Relaxed structures from a DFT study of an N dangling bond (backed by three Si) near the interface of Si3N4 on Si(111)

They can include metastable forms and reference structures, such as a clean host or a free molecule. Learned potentials proposed many of the starting structures, and made any amorphous part.

A periodic cell (H24N83Si172, charge -1), relaxed in r2SCAN:
279
Lattice="11.5491 0 0 0 13.3358 0 -0.9832 0.6514 26.3475" pbc="T T T"
Si 7.434 6.505 0.443
Si 1.614 3.39 0.496
Si 11.14 6.676 0.47
Si 3.621 6.927 0.562
Si 1.79 10.182 0.639
Si 11.223 0.31 0.733
Si 5.279 3.602 0.693
Si 5.691 10.21 0.702
Si 3.492 0.188 0.771
Si 9.319 10.239 0.921
Si 9.344 3.384 1.001
Si 7.491 0.185 1.142
Si 1.648 5.692 1.179
Si 11.317 9.003 1.236
Si 7.475 8.854 1.381
Si 3.688 9.103 1.448
Si 5.448 5.763 1.522
Si 1.575 12.393 1.489
Si 5.467 12.406 1.542
Si 3.49 2.386 1.571
Si 7.259 2.478 1.604
Si 9.322 5.664 1.599
Si 11.325 2.411 1.72
Si 9.432 12.42 1.802
Si 1.675 5.695 3.664
Si 11.327 9.018 3.704
Si 7.451 8.985 3.786
Si 3.638 9.058 3.809
Si 3.561 2.394 3.915
Si 7.387 2.423 3.942
Si 9.353 5.717 3.932
Si 5.515 5.751 3.885
Si 1.632 12.398 3.861
Si 5.488 12.413 3.883
Si 11.307 2.385 4.027
Si 9.428 12.394 4.082
Si 1.693 7.91 4.532
Si 3.569 4.625 4.635
Si 9.401 7.956 4.619
Si 3.574 11.275 4.609
Si 7.423 11.251 4.602
Si 1.673 1.26 4.746
Si 5.487 1.29 4.712
Si 7.418 4.629 4.716
Si 11.32 4.634 4.653
Si 5.526 7.959 4.674
Si 11.334 11.21 4.684
Si 9.331 1.308 4.751
Si 1.697 7.913 6.928
Si -0.252 4.613 7.019
Si 3.591 4.605 7.023
Si 9.382 7.946 6.983
Si 5.518 7.958 7.027
Si -0.229 11.273 7.024
Si 3.596 11.28 6.951
Si 7.415 11.281 6.976
Si 1.681 1.275 7.091
Si 5.515 1.292 7.061
Si 9.34 1.287 7.099
Si 7.444 4.62 7.059
Si 1.696 10.147 7.716
Si 9.355 10.178 7.715
Si -0.233 6.831 7.76
Si 3.606 6.813 7.806
Si 7.438 6.846 7.795
Si 5.499 10.189 7.801
Si -0.26 13.515 7.845
Si 3.613 13.473 7.804
Si 1.657 3.515 7.854
Si 5.533 3.516 7.867
Si 9.361 3.502 7.869
Si 7.408 13.491 7.872
Si 1.7 10.182 10.037
Si 9.356 10.18 10.037
Si -0.228 6.819 10.108
Si 7.42 6.831 10.145
Si 3.635 13.465 10.137
Si 1.648 3.521 10.231
Si 9.35 3.48 10.246
Si 3.631 6.787 10.176
Si 5.499 10.191 10.164
Si -0.253 13.552 10.217
Si 5.572 3.513 10.255
Si 7.403 13.486 10.267
Si -0.241 9.081 10.708
Si 3.613 2.361 10.838
Si 3.564 9.025 10.846
Si 7.447 9.068 10.841
Si 9.359 5.74 10.878
Si 1.696 12.395 10.88
Si 9.375 12.367 10.889
Si 1.686 5.757 11.018
Si -0.276 2.443 11.128
Si 5.554 5.726 11.12
Si 5.476 12.363 11.123
Si 7.449 2.352 11.175
Si -0.263 9.089 12.992
Si 3.606 2.355 13.133
Si 9.357 5.817 13.196
Si 3.481 9.047 13.16
Si 7.398 9.088 13.158
Si 9.386 12.349 13.212
Si 1.676 12.454 13.216
Si 1.775 5.811 13.408
Si -0.296 2.581 13.565
Si 5.601 5.737 13.57
Si 5.404 12.322 13.564
Si 7.474 2.314 13.655
Si 9.376 8.068 13.857
Si -0.195 11.256 13.892
Si 1.664 1.368 14.033
Si 5.438 8.094 14.017
Si 7.454 11.251 14.027
Si 3.642 4.484 14.092
Si 1.53 8.068 14.087
Si -0.256 5.052 14.218
Si 3.39 11.124 14.184
Si 9.539 1.07 14.303
Si 5.317 1.218 14.343
Si 7.648 4.666 14.362
H 7.643 11.042 15.494
N 9.709 8.265 15.552
N 5.387 8.692 15.639
N 0.158 11.23 15.626
N 1.954 1.447 15.74
N 3.522 3.878 15.692
H 7.093 2.147 15.794
N -0.545 5.883 15.824
N 1.04 8.435 15.8
N 3.003 10.456 15.818
N 9.85 13.586 15.856
H 9.313 9.094 15.982
N 4.778 1.236 16.071
N 8.108 4.811 16.053
H 6.131 8.337 16.24
Si 3.339 2.241 16.319
Si -0.436 7.637 16.331
Si 1.331 10.108 16.332
H 1.533 0.771 16.385
Si 4.303 9.573 16.644
H -0.285 3.17 16.676
Si 9.738 5.015 16.67
Si -0.58 12.397 16.665
N 7.16 2.246 16.807
N 10.288 3.382 16.85
Si 8.766 13.356 17.198
Si 7.112 3.938 17.269
Si 4.024 4.397 17.281
N 7.045 13.008 17.267
Si 5.949 1.147 17.379
H 8.281 7.771 17.414
N 5.632 4.61 17.494
H 3.215 7.644 17.525
H 3.512 12.439 17.584
H 1.993 5.444 17.667
N 5.213 10.587 17.674
N 9.674 11.906 17.661
N 0.652 13.062 17.734
N 3.651 8.518 17.808
N 3.253 2.875 17.895
N 2.933 5.53 18.038
N 10.833 8.156 18.036
N 0.991 10.403 18.026
Si 6.617 11.495 18.047
H 0.301 0.554 18.212
N 9.627 5.793 18.192
Si 9.652 2.71 18.285
N 9.389 1.037 18.433
Si 9.251 7.415 18.46
N 7.854 10.357 18.521
N 3.216 12.168 18.517
N 8.178 3.602 18.644
Si 1.552 11.935 18.718
H 10.156 5.371 18.946
N 5.132 1.436 19.015
Si 0.073 9.327 19.036
Si 9.245 11.203 19.134
H 0.164 3.505 19.165
Si 4.452 11.16 19.182
Si 4.439 8.382 19.322
N -0.586 2.88 19.433
N 6.105 8.125 19.388
Si 3.765 2.561 19.456
N 5.885 12.074 19.482
H 7.341 1.072 19.551
Si 7.405 9.195 19.658
Si 3.072 5.581 19.751
Si 8.699 0.658 19.945
H 1.659 1.683 19.918
N 8.47 7.783 19.945
N 10.355 10.164 20
Si 7.805 4.191 20.173
N 3.687 7.127 20.154
Si 5.575 13.584 20.172
N 4.07 4.165 20.268
N 6.629 5.427 20.284
N 4.103 9.828 20.269
N 8.595 12.323 20.31
Si 6.938 7.031 20.434
N 1.177 8.996 20.35
N 2.443 1.981 20.494
N 1.512 6.097 20.538
N 1.498 11.967 20.451
Si 2.186 7.685 20.832
N 9.301 4.51 20.94
Si 10.382 3.144 21.006
N 9.178 1.804 21.16
N 6.784 3.248 21.228
Si 5.523 4.433 21.207
N 7.199 9.934 21.193
N 4.365 12.947 21.27
Si 1.345 10.482 21.373
N 6.549 0.675 21.569
Si 2.761 12.504 21.626
Si 7.751 11.518 21.702
N 0.352 3.895 21.796
Si 10.189 10.028 21.773
Si 0.674 5.561 21.917
Si 7.608 1.965 21.963
Si 3.762 9.653 22.033
N 6.542 7.352 22.13
Si 2.064 1.965 22.206
N 2.718 8.261 22.38
N 2.724 10.933 22.352
Si 9.432 5.04 22.523
Si 6.614 8.971 22.521
N 0.131 10.396 22.511
N -0.818 6.179 22.565
N 9.128 11.14 22.593
Si 5.492 13.133 22.569
N 9.611 8.68 22.812
N 2.418 13.679 22.768
N 5.19 4.992 22.862
N 6.544 11.896 23.005
H 2.643 5.515 23.078
N 5.083 9.552 23.053
N 0.592 1.909 23.2
N 3.328 2.696 23.247
N 8.055 5.496 23.323
N 1.713 5.881 23.288
N 9.949 3.612 23.414
Si 6.463 6.129 23.364
Si 0.095 3.518 23.497
N 7.809 1.903 23.665
Si 10.484 7.462 23.667
Si 1.977 7.547 23.778
Si 8.908 9.919 23.804
Si 3.297 1.077 24.021
Si 4.395 3.859 23.988
N 4.96 13.904 24.014
N 7.286 9.532 24.084
Si 5.95 10.65 24.057
N 0.426 8.195 24.168
Si 0.184 9.936 24.173
Si 6.353 1.528 24.553
Si 9.116 2.666 24.584
Si 0.585 1.701 24.902
N 5.602 2.99 24.869
N 10.174 10.195 24.927
H 2.045 11.168 24.949
Si 8.347 5.694 24.999
H 3.922 7.968 24.962
N 9.68 6.856 25.148
N 0.634 3.482 25.172
H 6.294 3.664 25.193
N 6.73 6.449 25.151
N 2.976 7.663 25.172
H 4.934 12.252 25.201
H 3.339 5.551 25.313
N 1.14 10.831 25.253
H 10.149 11.144 25.283
N 2.165 0.99 25.385
N 10.346 1.462 25.357
N 3.867 4.689 25.385
N 5.06 11.252 25.368
N 8.531 4.029 25.602
H 7.657 13.32 25.593
H 8.13 11.291 25.838
N 7.07 0.766 25.859

A periodic cell (H24N83Si172, net moment 1 μB), relaxed in r2SCAN:
279
Lattice="11.5491 0 0 0 13.3358 0 -0.9832 0.6514 26.3475" pbc="T T T"
Si 7.436 6.501 0.438
Si 1.614 3.389 0.491
Si 11.14 6.676 0.464
Si 3.621 6.928 0.557
Si 1.792 10.18 0.634
Si 11.219 0.31 0.729
Si 5.277 3.603 0.684
Si 5.692 10.21 0.699
Si 3.489 0.188 0.766
Si 9.317 10.241 0.916
Si 9.343 3.383 0.999
Si 7.49 0.185 1.141
Si 1.65 5.693 1.177
Si 11.318 9.005 1.225
Si 7.478 8.854 1.38
Si 3.692 9.104 1.448
Si 5.452 5.765 1.519
Si 1.575 12.394 1.489
Si 5.467 12.408 1.541
Si 3.494 2.387 1.568
Si 7.26 2.479 1.605
Si 9.327 5.665 1.599
Si 11.33 2.413 1.718
Si 9.432 12.42 1.8
Si 1.674 5.695 3.658
Si 11.326 9.017 3.695
Si 7.45 8.985 3.781
Si 3.637 9.058 3.806
Si 3.561 2.394 3.91
Si 7.387 2.424 3.94
Si 9.352 5.719 3.93
Si 5.515 5.752 3.88
Si 1.631 12.397 3.858
Si 5.487 12.414 3.881
Si 11.306 2.385 4.023
Si 9.427 12.393 4.078
Si 1.693 7.911 4.529
Si 3.57 4.627 4.632
Si 9.404 7.958 4.616
Si 3.575 11.277 4.609
Si 7.424 11.251 4.6
Si 1.675 1.261 4.742
Si 5.489 1.291 4.712
Si 9.332 1.308 4.75
Si 7.42 4.631 4.715
Si 11.322 4.636 4.651
Si 5.528 7.96 4.672
Si 11.335 11.208 4.681
Si 1.696 7.912 6.923
Si 3.595 11.279 6.949
Si -0.253 4.612 7.015
Si 3.59 4.604 7.017
Si 9.38 7.945 6.979
Si 5.517 7.958 7.023
Si -0.231 11.272 7.019
Si 7.413 11.28 6.972
Si 1.68 1.275 7.086
Si 5.514 1.292 7.059
Si 9.339 1.286 7.096
Si 7.443 4.62 7.055
Si 1.698 10.146 7.715
Si 9.356 10.179 7.715
Si -0.232 6.832 7.759
Si 3.607 6.814 7.803
Si 7.44 6.846 7.794
Si 5.501 10.188 7.801
Si -0.259 13.515 7.843
Si 3.614 13.473 7.803
Si 1.658 3.515 7.851
Si 5.533 3.517 7.866
Si 9.363 3.503 7.867
Si 7.409 13.492 7.872
Si 1.7 10.181 10.034
Si 9.353 10.18 10.035
Si -0.231 6.819 10.104
Si 7.417 6.83 10.141
Si 3.635 13.464 10.134
Si 1.645 3.521 10.226
Si 9.347 3.477 10.242
Si 3.629 6.785 10.171
Si 5.497 10.19 10.162
Si -0.254 13.552 10.212
Si 5.57 3.512 10.25
Si 7.4 13.485 10.264
Si -0.238 9.083 10.71
Si 3.614 2.362 10.839
Si 3.566 9.024 10.849
Si 7.45 9.067 10.844
Si 9.361 5.739 10.879
Si 1.699 12.396 10.88
Si 9.378 12.369 10.893
Si 1.686 5.758 11.016
Si -0.275 2.444 11.129
Si 5.555 5.726 11.12
Si 5.478 12.362 11.124
Si 7.45 2.352 11.176
Si -0.269 9.09 12.99
Si 3.602 2.351 13.132
Si 9.348 5.813 13.194
Si 3.476 9.046 13.161
Si 7.393 9.085 13.158
Si 9.38 12.346 13.213
Si 1.675 12.45 13.213
Si 1.77 5.815 13.401
Si -0.3 2.581 13.561
Si 5.596 5.736 13.565
Si 5.401 12.318 13.561
Si 7.469 2.31 13.65
Si 9.378 8.069 13.862
Si -0.191 11.259 13.9
Si 1.668 1.365 14.039
Si 5.438 8.096 14.024
Si 7.456 11.248 14.034
Si 3.645 4.481 14.097
Si 1.53 8.073 14.097
Si -0.255 5.062 14.228
Si 3.392 11.123 14.192
Si 9.547 1.069 14.313
Si 5.318 1.217 14.349
Si 7.651 4.666 14.37
H 7.644 11.041 15.5
N 9.711 8.266 15.552
N 5.389 8.693 15.643
N 0.159 11.233 15.629
N 1.954 1.444 15.743
N 3.52 3.878 15.692
H 7.086 2.15 15.793
N -0.543 5.885 15.827
N 1.04 8.438 15.802
N 3.004 10.456 15.818
N 9.852 13.586 15.859
H 9.291 9.075 15.996
N 4.779 1.236 16.069
N 8.111 4.81 16.054
H 6.131 8.338 16.245
Si 3.338 2.241 16.323
Si -0.435 7.64 16.34
Si 1.333 10.111 16.339
H 1.524 0.777 16.393
H -0.28 3.175 16.688
Si 9.741 5.013 16.677
Si 4.304 9.573 16.651
Si -0.578 12.397 16.674
N 7.157 2.247 16.804
N 10.289 3.379 16.847
Si 8.765 13.354 17.202
Si 7.111 3.937 17.272
Si 4.022 4.399 17.283
N 7.044 13.007 17.264
Si 5.95 1.146 17.383
H 8.286 7.764 17.414
N 5.632 4.614 17.484
H 3.216 7.641 17.528
H 3.513 12.441 17.587
H 1.99 5.441 17.67
N 5.213 10.588 17.676
N 9.673 11.905 17.662
N 0.653 13.066 17.737
N 3.649 8.517 17.809
N 3.254 2.876 17.894
N 2.932 5.532 18.037
N 10.834 8.157 18.038
N 0.989 10.406 18.028
Si 6.617 11.495 18.05
H 0.296 0.555 18.216
N 9.635 5.791 18.197
Si 9.652 2.709 18.286
N 9.387 1.036 18.432
Si 9.252 7.412 18.465
N 7.854 10.356 18.52
N 3.216 12.169 18.518
N 8.178 3.602 18.643
Si 1.553 11.938 18.722
N 5.131 1.436 19.013
H 10.154 5.364 18.955
Si 0.073 9.328 19.04
Si 9.244 11.202 19.137
H 0.171 3.495 19.165
Si 4.452 11.161 19.186
Si 4.438 8.382 19.324
N -0.587 2.879 19.431
N 6.104 8.126 19.386
Si 3.763 2.561 19.459
N 5.885 12.075 19.483
H 7.34 1.072 19.551
Si 7.404 9.195 19.66
Si 3.071 5.582 19.752
Si 8.698 0.657 19.947
H 1.67 1.65 19.921
N 8.469 7.783 19.945
N 10.354 10.164 20.002
Si 7.804 4.191 20.173
N 3.687 7.127 20.155
Si 5.574 13.585 20.174
N 4.069 4.165 20.266
N 6.627 5.427 20.28
N 4.103 9.829 20.27
N 8.594 12.323 20.311
Si 6.936 7.031 20.433
N 1.178 8.997 20.351
N 2.443 1.982 20.493
N 1.512 6.097 20.537
N 1.497 11.969 20.453
Si 2.186 7.685 20.832
N 9.301 4.509 20.938
Si 10.382 3.143 21.005
N 9.176 1.805 21.16
N 6.782 3.248 21.226
Si 5.522 4.433 21.205
N 7.199 9.935 21.194
N 4.365 12.946 21.27
Si 1.345 10.482 21.375
N 6.547 0.675 21.57
Si 2.761 12.503 21.628
Si 7.751 11.517 21.704
N 0.353 3.894 21.795
Si 10.188 10.028 21.774
Si 0.674 5.561 21.917
Si 7.606 1.965 21.963
Si 3.762 9.653 22.035
N 6.54 7.352 22.129
Si 2.061 1.967 22.204
N 2.717 8.262 22.38
N 2.724 10.933 22.354
Si 9.431 5.041 22.52
Si 6.614 8.97 22.522
N 0.13 10.395 22.512
N -0.819 6.179 22.563
N 9.128 11.14 22.596
Si 5.491 13.132 22.569
N 9.61 8.679 22.813
N 2.416 13.681 22.767
N 5.188 4.992 22.86
N 6.544 11.896 23.006
H 2.643 5.517 23.076
N 5.082 9.551 23.054
N 0.587 1.908 23.199
N 3.324 2.698 23.246
N 8.053 5.495 23.32
N 1.713 5.88 23.288
N 9.948 3.614 23.414
Si 6.461 6.128 23.36
Si 0.093 3.518 23.495
N 7.804 1.907 23.665
Si 10.484 7.461 23.665
Si 1.975 7.547 23.777
Si 8.907 9.918 23.805
Si 3.296 1.078 24.019
Si 4.391 3.861 23.984
N 4.958 13.905 24.014
N 7.285 9.531 24.086
Si 5.95 10.65 24.057
N 0.425 8.194 24.17
Si 0.183 9.935 24.172
Si 6.349 1.531 24.553
Si 9.113 2.667 24.581
Si 0.582 1.699 24.899
N 5.596 2.993 24.872
N 10.174 10.197 24.93
H 2.044 11.172 24.944
Si 8.346 5.693 24.994
H 3.919 7.978 24.959
N 6.728 6.447 25.149
N 9.678 6.854 25.146
N 0.633 3.481 25.171
H 6.291 3.669 25.188
N 2.975 7.667 25.171
H 4.931 12.253 25.199
H 3.335 5.556 25.309
N 1.142 10.83 25.252
H 10.151 11.152 25.271
N 2.162 0.99 25.383
N 10.343 1.463 25.357
N 3.863 4.694 25.381
N 5.06 11.253 25.369
N 8.53 4.03 25.603
H 7.652 13.323 25.59
H 8.124 11.294 25.836
N 7.068 0.77 25.859

A periodic cell (H24N83Si172, charge -1), relaxed in HSE06:
279
Lattice="11.5491 0 0 0 13.3358 0 -0.9832 0.6514 26.3475" pbc="T T T"
Si 7.443 6.497 0.444
Si 1.618 3.388 0.496
Si 11.145 6.675 0.469
Si 3.621 6.922 0.56
Si 1.786 10.178 0.632
Si 11.228 0.311 0.727
Si 5.289 3.599 0.691
Si 5.695 10.205 0.698
Si 3.495 0.186 0.768
Si 9.32 10.235 0.922
Si 9.354 3.381 0.996
Si 7.494 0.184 1.143
Si 1.65 5.688 1.186
Si 11.317 8.999 1.233
Si 7.478 8.846 1.383
Si 3.687 9.101 1.441
Si 5.451 5.76 1.519
Si 1.577 12.39 1.484
Si 5.471 12.401 1.541
Si 3.495 2.384 1.566
Si 7.267 2.477 1.602
Si 9.33 5.66 1.596
Si 11.333 2.408 1.718
Si 9.436 12.42 1.797
Si 1.676 5.693 3.666
Si 11.328 9.015 3.7
Si 7.451 8.982 3.785
Si 3.638 9.056 3.804
Si 3.563 2.393 3.911
Si 7.391 2.422 3.94
Si 5.517 5.75 3.883
Si 9.355 5.715 3.931
Si 1.633 12.397 3.856
Si 5.489 12.411 3.881
Si 11.31 2.384 4.026
Si 9.431 12.393 4.077
Si 1.693 7.909 4.532
Si 3.571 4.624 4.635
Si 9.403 7.954 4.617
Si 7.425 11.249 4.597
Si 3.574 11.274 4.606
Si 1.675 1.258 4.743
Si 5.489 1.289 4.709
Si 9.333 1.306 4.749
Si 7.42 4.627 4.715
Si 11.322 4.632 4.654
Si 5.525 7.958 4.672
Si 11.336 11.207 4.681
Si 1.697 7.913 6.928
Si 3.595 11.28 6.949
Si -0.251 4.611 7.02
Si 3.591 4.604 7.022
Si 9.383 7.945 6.982
Si 5.517 7.958 7.026
Si -0.229 11.273 7.022
Si 7.415 11.28 6.972
Si 1.682 1.275 7.089
Si 5.516 1.292 7.059
Si 9.34 1.286 7.097
Si 7.445 4.619 7.058
Si 1.696 10.147 7.716
Si 9.355 10.178 7.713
Si -0.232 6.83 7.761
Si 3.605 6.812 7.805
Si 7.438 6.846 7.792
Si 5.499 10.188 7.798
Si -0.259 13.515 7.843
Si 3.612 13.473 7.801
Si 1.657 3.514 7.856
Si 5.533 3.515 7.867
Si 9.362 3.501 7.869
Si 7.408 13.49 7.869
Si 1.698 10.183 10.037
Si 9.354 10.182 10.035
Si -0.229 6.819 10.108
Si 7.419 6.832 10.141
Si 3.633 13.468 10.135
Si 1.647 3.521 10.233
Si 9.35 3.479 10.246
Si 3.629 6.786 10.176
Si 5.496 10.191 10.162
Si -0.252 13.555 10.215
Si 5.572 3.513 10.255
Si 7.402 13.485 10.264
Si -0.244 9.082 10.707
Si 3.613 2.363 10.842
Si 3.561 9.025 10.844
Si 7.445 9.069 10.838
Si 9.357 5.74 10.876
Si 1.695 12.397 10.881
Si 9.376 12.369 10.887
Si 1.684 5.758 11.02
Si -0.277 2.443 11.133
Si 5.553 5.727 11.118
Si 5.472 12.364 11.118
Si 7.449 2.35 11.172
Si -0.268 9.091 12.991
Si 3.609 2.363 13.141
Si 9.353 5.816 13.194
Si 3.474 9.047 13.159
Si 7.394 9.091 13.154
Si 9.384 12.352 13.209
Si 1.671 12.459 13.218
Si 1.77 5.812 13.41
Si 7.475 2.312 13.65
Si -0.297 2.583 13.572
Si 5.602 5.741 13.566
Si 5.395 12.327 13.555
Si 9.371 8.066 13.855
Si -0.199 11.259 13.894
Si 1.67 1.373 14.04
Si 5.434 8.099 14.014
Si 7.447 11.258 14.012
Si 3.643 4.49 14.098
Si 1.522 8.07 14.087
Si -0.263 5.052 14.22
Si 3.384 11.122 14.182
Si 9.537 1.068 14.309
Si 5.321 1.224 14.347
Si 7.646 4.66 14.358
N 9.701 8.258 15.548
H 7.631 11.059 15.479
N 5.383 8.703 15.633
N 0.151 11.23 15.625
N 1.971 1.446 15.742
N 3.534 3.883 15.695
H 7.11 2.13 15.804
N -0.554 5.881 15.821
N 1.031 8.436 15.794
N 2.998 10.455 15.813
N 9.839 13.58 15.859
N 8.11 4.794 16.045
H 9.311 9.089 15.974
N 4.793 1.243 16.072
H 6.129 8.354 16.23
Si 3.353 2.246 16.316
Si -0.444 7.635 16.327
Si 1.325 10.107 16.327
H 1.537 0.787 16.393
Si 4.3 9.577 16.643
H -0.278 3.188 16.697
Si 9.731 5.014 16.673
Si -0.588 12.393 16.669
N 7.177 2.232 16.814
N 10.295 3.389 16.869
Si 8.761 13.361 17.208
Si 7.123 3.927 17.269
Si 4.037 4.393 17.287
N 7.041 13.008 17.28
Si 5.955 1.148 17.387
H 8.28 7.811 17.412
N 5.645 4.593 17.495
H 3.229 7.64 17.528
H 3.507 12.431 17.586
H 2.014 5.449 17.669
N 5.209 10.587 17.681
N 9.666 11.911 17.668
N 0.646 13.058 17.733
N 3.658 8.517 17.805
N 3.266 2.877 17.894
N 2.951 5.531 18.042
N 10.832 8.158 18.031
N 0.984 10.402 18.02
Si 6.614 11.497 18.057
H 0.286 0.539 18.218
N 9.609 5.805 18.184
Si 9.656 2.71 18.298
N 9.392 1.036 18.441
Si 9.246 7.429 18.451
N 7.849 10.36 18.524
N 3.21 12.161 18.517
N 8.185 3.605 18.647
Si 1.546 11.931 18.715
N 5.134 1.436 19.017
H 10.089 5.366 18.958
Si 0.068 9.328 19.032
Si 9.238 11.205 19.139
H 0.148 3.515 19.182
Si 4.445 11.159 19.185
Si 4.439 8.389 19.322
N -0.587 2.875 19.448
N 6.103 8.126 19.398
H 7.335 1.087 19.549
Si 3.776 2.569 19.458
N 5.878 12.071 19.488
Si 7.403 9.195 19.658
Si 3.082 5.587 19.754
Si 8.689 0.66 19.948
H 1.659 1.735 19.924
N 8.467 7.787 19.94
N 10.351 10.164 19.998
Si 7.809 4.187 20.177
N 3.684 7.137 20.154
Si 5.571 13.583 20.173
N 4.081 4.173 20.269
N 6.639 5.428 20.294
N 1.172 8.997 20.345
N 4.095 9.829 20.27
N 8.587 12.324 20.314
Si 6.942 7.033 20.439
N 1.497 11.964 20.448
N 2.454 1.996 20.498
N 1.523 6.097 20.543
Si 2.185 7.69 20.831
N 9.303 4.509 20.942
Si 10.378 3.141 21.019
N 9.173 1.804 21.164
N 6.785 3.247 21.227
Si 5.531 4.437 21.212
N 7.198 9.932 21.192
N 4.364 12.948 21.269
Si 1.341 10.478 21.369
N 6.549 0.673 21.567
Si 2.758 12.505 21.621
Si 7.746 11.513 21.7
N 0.349 3.899 21.799
Si 10.185 10.024 21.769
Si 0.676 5.563 21.917
Si 7.607 1.964 21.965
Si 3.755 9.655 22.03
N 6.549 7.349 22.136
Si 2.076 1.973 22.209
N 2.718 10.936 22.346
N 2.704 8.271 22.38
Si 9.439 5.038 22.524
Si 6.611 8.971 22.516
N 0.126 10.392 22.508
N -0.815 6.177 22.568
N 9.125 11.134 22.588
Si 5.491 13.133 22.566
N 9.611 8.678 22.81
N 2.426 13.686 22.763
N 5.205 4.986 22.868
N 5.079 9.552 23.044
N 6.54 11.893 22.996
H 2.638 5.517 23.087
N 0.606 1.919 23.201
N 3.336 2.698 23.256
N 8.067 5.497 23.327
N 1.709 5.883 23.287
N 9.951 3.6 23.402
Si 6.476 6.125 23.367
Si 0.098 3.522 23.497
N 7.809 1.902 23.667
Si 10.48 7.46 23.669
Si 1.967 7.546 23.777
Si 8.902 9.915 23.796
Si 3.302 1.08 24.021
Si 4.408 3.857 23.994
Si 5.947 10.648 24.048
N 4.963 13.902 24.013
N 7.28 9.533 24.074
N 0.419 8.194 24.167
Si 0.167 9.93 24.168
Si 6.356 1.523 24.555
Si 9.123 2.662 24.582
Si 0.594 1.711 24.903
N 5.603 2.981 24.883
N 10.16 10.184 24.928
H 2.014 11.178 24.934
Si 8.357 5.691 25.003
H 3.901 7.987 24.959
N 0.633 3.488 25.172
H 6.295 3.653 25.209
N 6.743 6.447 25.153
N 9.685 6.853 25.152
N 2.967 7.652 25.171
N 1.122 10.824 25.25
H 4.938 12.244 25.199
H 3.39 5.574 25.313
H 10.138 11.129 25.289
N 2.168 0.994 25.384
N 10.356 1.467 25.355
N 3.889 4.696 25.387
N 5.067 11.246 25.368
N 8.544 4.026 25.6
H 7.653 13.312 25.6
H 8.128 11.28 25.839
N 7.072 0.762 25.861
